Relaxed structures: Cmcm SrSn(111) on I4/mcm KN3(100)

3 cells of SrSn(111) on 3 of KN3(100), with [10-1] along [001]; the film is strained by +3.3% and −4.6% in the plane and +0.7% along its normal. The learned potential PET-MAD placed the film on the substrate, for up to three pairs of terminations. DFT then relaxed up to 6 Å on each side of the interface, with the rest of the substrate held and the rest of the film rigid, and the same atoms of each slab alone.

The interface (36 K, 108 N, 24 Sn and 24 Sr atoms), relaxed in r2SCAN+rVV10:
192
Lattice="0 6.9073 0 -18.1753 0 0 0 0 43.2" pbc="T T F"
N -13.108 3.446 6.7
N -7.05 3.446 6.7
N -0.991 3.446 6.7
N -17.188 6.896 6.697
N -11.129 6.896 6.697
N -5.071 6.896 6.697
N -12.182 3.447 7.408
N -6.123 3.447 7.408
N -0.065 3.447 7.408
N -18.11 6.902 7.411
N -12.051 6.902 7.411
N -5.993 6.902 7.411
K -15.149 1.721 7.49
K -9.091 1.721 7.49
K -3.033 1.721 7.49
K -15.142 5.177 7.493
K -9.083 5.177 7.493
K -3.025 5.177 7.493
N -12.985 0.001 8.14
N -6.926 0.001 8.14
N -0.868 0.001 8.14
N -17.304 3.45 8.133
N -11.245 3.45 8.133
N -5.187 3.45 8.133
N -14.316 3.45 9.645
N -8.258 3.45 9.645
N -2.199 3.45 9.645
N -15.976 6.902 9.645
N -9.918 6.902 9.645
N -3.859 6.902 9.645
K -12.116 1.726 10.401
K -6.058 1.726 10.401
K 0 1.726 10.401
K -12.118 5.18 10.399
K -6.06 5.18 10.399
K -0.002 5.18 10.399
N -15.156 3.453 10.466
N -9.098 3.453 10.466
N -3.04 3.453 10.466
N -15.134 6.906 10.464
N -9.076 6.906 10.464
N -3.017 6.906 10.464
N -14.291 0.002 11.281
N -8.233 0.002 11.281
N -2.174 0.002 11.281
N -15.999 3.456 11.284
N -9.94 3.456 11.284
N -3.882 3.456 11.284
N -17.34 0 12.642
N -11.281 0 12.642
N -5.223 0 12.642
N -12.952 3.454 12.642
N -6.894 3.454 12.642
N -0.836 3.454 12.642
N -12.117 0 13.478
N -6.058 0 13.478
N 0 0 13.478
K -15.146 1.727 13.478
K -9.088 1.727 13.478
K -3.029 1.727 13.478
N -12.117 3.454 13.478
N -6.058 3.454 13.478
N 0 3.454 13.478
K -15.146 5.18 13.478
K -9.088 5.18 13.478
K -3.029 5.18 13.478
N -12.952 0 14.314
N -6.894 0 14.314
N -0.836 0 14.314
N -17.34 3.454 14.314
N -11.281 3.454 14.314
N -5.223 3.454 14.314
N -15.982 0 15.672
N -9.923 0 15.672
N -3.865 0 15.672
N -14.31 3.454 15.672
N -8.252 3.454 15.672
N -2.193 3.454 15.672
N -15.146 0 16.507
N -9.088 0 16.507
N -3.029 0 16.507
K -12.117 1.727 16.507
K -6.058 1.727 16.507
K 0 1.727 16.507
N -15.146 3.454 16.507
N -9.088 3.454 16.507
N -3.029 3.454 16.507
K -12.117 5.18 16.507
K -6.058 5.18 16.507
K 0 5.18 16.507
N -14.31 0 17.343
N -8.252 0 17.343
N -2.193 0 17.343
N -15.982 3.454 17.343
N -9.923 3.454 17.343
N -3.865 3.454 17.343
N -17.309 0.036 18.722
N -6.938 3.423 18.662
N -0.834 3.449 18.706
N -12.958 3.497 18.728
N -11.291 6.894 18.738
N -5.21 6.875 18.651
N -18.16 0.034 19.533
K -9.107 1.68 19.543
K -3.038 1.691 19.53
N -6.09 3.366 19.474
N -0.009 3.52 19.541
K -3.042 5.133 19.517
N -6.056 6.822 19.466
K -15.123 1.805 19.609
N -12.118 3.474 19.552
K -9.111 5.153 19.556
K -15.134 5.253 19.628
N -12.105 6.894 19.587
N -0.838 0.032 20.343
N -5.244 3.306 20.288
N -6.9 6.768 20.282
N -11.28 3.452 20.376
N -17.361 3.592 20.379
N -12.922 6.896 20.435
N -3.949 6.759 21.637
N -8.254 3.408 21.712
N -2.278 3.473 21.794
N -15.904 0.338 21.912
N -14.242 3.505 21.852
N -9.743 6.831 21.896
N -3.111 0.012 22.448
K -6.292 1.532 22.405
K -12.065 1.708 22.531
K -0.023 1.849 22.512
N -3.129 3.045 22.493
N -9.115 3.444 22.513
N -15.066 3.991 22.546
K -5.902 4.906 22.497
K -0.248 5.299 22.544
N -8.87 6.677 22.668
N -15.118 0.301 22.786
K -12.15 5.284 22.797
N -3.97 2.645 23.201
N -15.885 4.468 23.231
N -2.289 0.188 23.269
N -9.98 3.484 23.302
N -8.006 6.524 23.451
N -14.349 0.245 23.677
Sr -3.78 1.151 25.484
Sr -16.043 5.606 25.607
Sn -16.919 2.322 25.713
Sn -10.803 6.9 25.739
Sn -4.587 4.782 25.768
Sr -10.075 3.323 25.87
Sr -7.53 6.517 26.175
Sr -13.674 1.716 26.397
Sn -6.734 3.013 26.534
Sr -1.436 4.162 26.678
Sn -12.906 5.134 26.665
Sn -0.735 0.586 26.754
Sn -5.556 1.366 28.72
Sn -11.646 3.655 28.884
Sn -17.638 5.973 28.908
Sr -10.97 0.145 29.031
Sr -17.013 2.478 29.073
Sr -4.918 4.793 29.055
Sr -8.374 3.325 29.728
Sr -2.342 1.013 29.77
Sr -14.434 5.592 29.775
Sn -7.746 6.753 29.921
Sn -13.827 2.093 29.962
Sn -1.699 4.448 30.021
Sn -12.505 0.612 32.1
Sn -0.388 2.914 32.1
Sn -6.446 5.217 32.1
Sr -5.779 1.691 32.293
Sr -11.837 3.994 32.293
Sr -17.896 6.296 32.293
Sr -9.292 0.253 33.047
Sr -15.351 2.555 33.047
Sr -3.234 4.857 33.047
Sn -2.549 1.338 33.247
Sn -8.607 3.641 33.247
Sn -14.666 5.943 33.247
Sn -7.337 2.103 35.444
Sn -13.395 4.406 35.444
Sn -1.278 6.708 35.444
Sr -12.7 0.923 35.568
Sr -0.583 3.226 35.568
Sr -6.641 5.528 35.568
Sr -4.066 1.723 36.323
Sr -10.124 4.025 36.323
Sr -16.183 6.328 36.323
Sn -9.49 0.505 36.458
Sn -15.548 2.808 36.458
Sn -3.431 5.11 36.458

The strained slab of Cmcm SrSn(111) alone (24 Sn and 24 Sr atoms), relaxed in r2SCAN+rVV10:
48
Lattice="0 6.9073 0 -18.1753 0 0 0 0 24" pbc="T T F"
Sn -16.825 2.149 6.584
Sn -4.708 4.451 6.584
Sn -10.767 6.754 6.584
Sr -4.075 0.916 6.708
Sr -10.134 3.218 6.708
Sr -16.192 5.521 6.708
Sr -13.609 1.7 7.455
Sr -1.492 4.003 7.456
Sr -7.55 6.305 7.455
Sn -0.809 0.543 7.646
Sn -6.868 2.845 7.646
Sn -12.926 5.147 7.646
Sn -5.592 1.268 9.803
Sn -11.651 3.571 9.803
Sn -17.709 5.873 9.803
Sr -10.981 0.069 9.988
Sr -17.04 2.372 9.988
Sr -4.923 4.674 9.988
Sr -2.351 0.915 10.735
Sr -8.409 3.217 10.734
Sr -14.468 5.52 10.734
Sn -13.838 2.025 10.942
Sn -1.721 4.328 10.942
Sn -7.779 6.63 10.942
Sn -12.508 0.509 13.062
Sn -0.391 2.812 13.062
Sn -6.449 5.114 13.062
Sr -5.782 1.589 13.256
Sr -11.841 3.891 13.256
Sr -17.899 6.194 13.256
Sr -9.295 0.15 14.01
Sr -15.354 2.452 14.01
Sr -3.237 4.755 14.01
Sn -2.552 1.236 14.21
Sn -8.61 3.538 14.21
Sn -14.669 5.841 14.21
Sn -7.34 2.001 16.407
Sn -13.398 4.303 16.407
Sn -1.281 6.605 16.407
Sr -12.703 0.821 16.531
Sr -0.586 3.123 16.531
Sr -6.644 5.426 16.531
Sr -4.069 1.62 17.286
Sr -10.127 3.923 17.286
Sr -16.186 6.225 17.286
Sn -9.493 0.402 17.421
Sn -15.551 2.705 17.421
Sn -3.434 5.007 17.421
